Relaxed surfaces of Bi2FeCoO6 (R3)

Miller indices refer to the conventional cell with roughly a = 5.5 Å, c = 13.6 Å. A slab's termination, or an adsorbate's site, needn't be the most stable one. Unless it was free, the lattice is the bulk crystal's, which may come from another functional.

A (01-12) slab (12 Bi, 6 Co, 6 Fe and 36 O atoms), relaxed in r2SCAN with the first 20 atoms held:
60
Lattice="5.5098 0 0 0.0218 10.9591 0 0 0 24.3488" pbc="T T F"
O 5.014 3.069 11.109
O 5.025 8.549 11.109
O 2.285 5.152 11.186
O 2.296 10.632 11.186
Bi 5.473 0.001 11.374
Bi 2.774 2.74 11.406
Bi 5.484 5.481 11.374
Bi 2.785 8.22 11.406
O 3.859 1.239 12.752
O 1.153 1.433 12.779
O 3.87 6.719 12.752
O 1.164 6.913 12.779
Co 2.433 5.475 13.091
Co 2.443 10.955 13.091
Fe 5.276 2.737 13.158
O 3.529 3.896 13.24
O 0.843 4.35 13.223
Fe 5.286 8.216 13.158
O 3.54 9.376 13.24
O 0.854 9.829 13.223
O 2.259 0.483 7.296
O 5.039 2.259 7.324
O 2.27 5.963 7.296
O 5.05 7.739 7.324
Bi 0.082 0.061 7.481
Bi 2.802 2.625 7.457
Bi 0.093 5.54 7.481
Bi 2.813 8.105 7.457
O 1.241 3.861 8.804
O 4.062 4.292 8.843
O 1.252 9.341 8.804
O 4.073 9.771 8.843
Co 5.186 2.722 9.181
Co 5.197 8.201 9.181
O 0.639 1.056 9.336
O 3.488 1.73 9.309
Fe 2.546 5.406 9.26
O 0.65 6.535 9.336
O 3.499 7.209 9.309
Fe 2.557 10.886 9.26
O 2.312 0.269 14.962
O 5.121 2.457 15.04
O 2.323 5.749 14.962
O 5.132 7.937 15.04
Bi 0.026 0.018 15.381
Bi 2.721 2.786 15.376
Bi 0.037 5.498 15.381
Bi 2.732 8.266 15.376
O 1.17 4.011 16.696
O 3.957 4.151 16.728
O 1.181 9.491 16.696
O 3.968 9.631 16.728
Fe 2.59 0.092 16.896
Co 5.281 2.72 16.891
Fe 2.601 5.571 16.896
Co 5.291 8.199 16.891
O 0.97 1.251 16.994
O 3.777 1.538 17.015
O 0.981 6.731 16.994
O 3.787 7.018 17.015

A (02-21) slab (20 Bi, 10 Co, 10 Fe and 60 O atoms), relaxed in r2SCAN with the first 40 atoms held:
100
Lattice="9.5639 0 0 3.1594 10.4916 0 0 0 25.782" pbc="T T F"
O 6.862 5.171 10.734
O 8.441 10.417 10.734
Co 5.213 4.154 10.98
Co 6.793 9.4 10.98
O 3.748 2.947 11.328
O 5.327 8.193 11.328
O 7.856 0.867 11.549
Bi 8.042 3.308 11.502
O 9.436 6.113 11.549
Bi 9.622 8.554 11.502
O 2.888 0.433 11.899
O 4.467 5.679 11.899
Fe 1.924 2.277 12.13
Fe 3.504 7.522 12.13
O 1.426 4.116 12.52
O 3.006 9.362 12.52
O 6.03 3.585 12.648
O 7.61 8.831 12.648
Bi 4.806 1.412 12.657
Bi 6.386 6.658 12.657
O 0.501 1.35 13.068
O 2.081 6.596 13.068
Co 8.417 0.333 13.315
Co 9.997 5.578 13.315
O 8.531 4.372 13.663
O 10.111 9.618 13.663
Bi 3.261 4.733 13.837
Bi 4.841 9.979 13.837
O 3.076 2.292 13.883
O 4.656 7.538 13.883
O 7.671 1.858 14.233
O 9.251 7.104 14.233
Fe 6.708 3.701 14.464
Fe 8.287 8.947 14.464
O 4.629 0.295 14.854
O 6.209 5.541 14.854
Bi 9.589 2.837 14.992
O 10.813 5.01 14.983
Bi 11.169 8.083 14.992
O 12.393 10.256 14.983
O 4.713 4.17 6.639
O 6.293 9.415 6.639
Fe 3.323 4.756 7.62
Fe 4.903 10.002 7.62
O 1.423 1.294 7.893
Bi 6.375 3.983 7.926
O 3.003 6.54 7.893
Bi 7.955 9.229 7.926
O 5.478 0.751 8.119
O 7.058 5.997 8.119
O 1.946 3.736 8.293
O 3.525 8.982 8.293
Co 9.987 2.682 8.709
Co 11.567 7.927 8.709
O 8.494 1.572 9.053
O 10.074 6.818 9.053
Bi 3.253 1.851 9.192
O 4.659 4.73 9.228
Bi 4.832 7.097 9.192
O 6.239 9.975 9.228
O 9.185 4.218 9.531
O 10.764 9.464 9.531
Fe 6.642 0.89 9.595
Fe 8.221 6.135 9.595
O 6.206 2.751 10.107
O 7.786 7.997 10.107
Bi 9.455 0.002 10.283
O 1.311 2.169 10.307
Bi 11.035 5.247 10.283
O 2.89 7.415 10.307
O 5.253 2.802 15.465
O 6.832 8.047 15.464
Co 3.56 1.698 15.66
Co 5.14 6.943 15.66
O 2.16 0.423 15.9
O 3.74 5.669 15.9
O 7.865 3.817 16.142
O 9.445 9.063 16.142
Bi 6.307 0.965 16.202
Bi 7.887 6.211 16.202
O 2.621 3.056 16.644
O 4.201 8.302 16.644
Fe 1.871 5.152 16.91
Fe 3.451 10.398 16.91
O 4.323 1.058 17.285
O 5.903 6.303 17.285
O 9.406 1.798 17.371
O 10.986 7.044 17.371
Bi 4.915 4.357 17.487
Bi 6.494 9.603 17.487
Co 8.346 3.407 17.854
O 10.042 4.239 17.865
Co 9.926 8.653 17.854
O 11.622 9.485 17.865
O 1.585 0.075 18.425
Bi 1.679 2.339 18.417
O 3.165 5.321 18.425
Bi 3.259 7.585 18.417
O 6.933 3.833 18.662
O 8.513 9.079 18.662
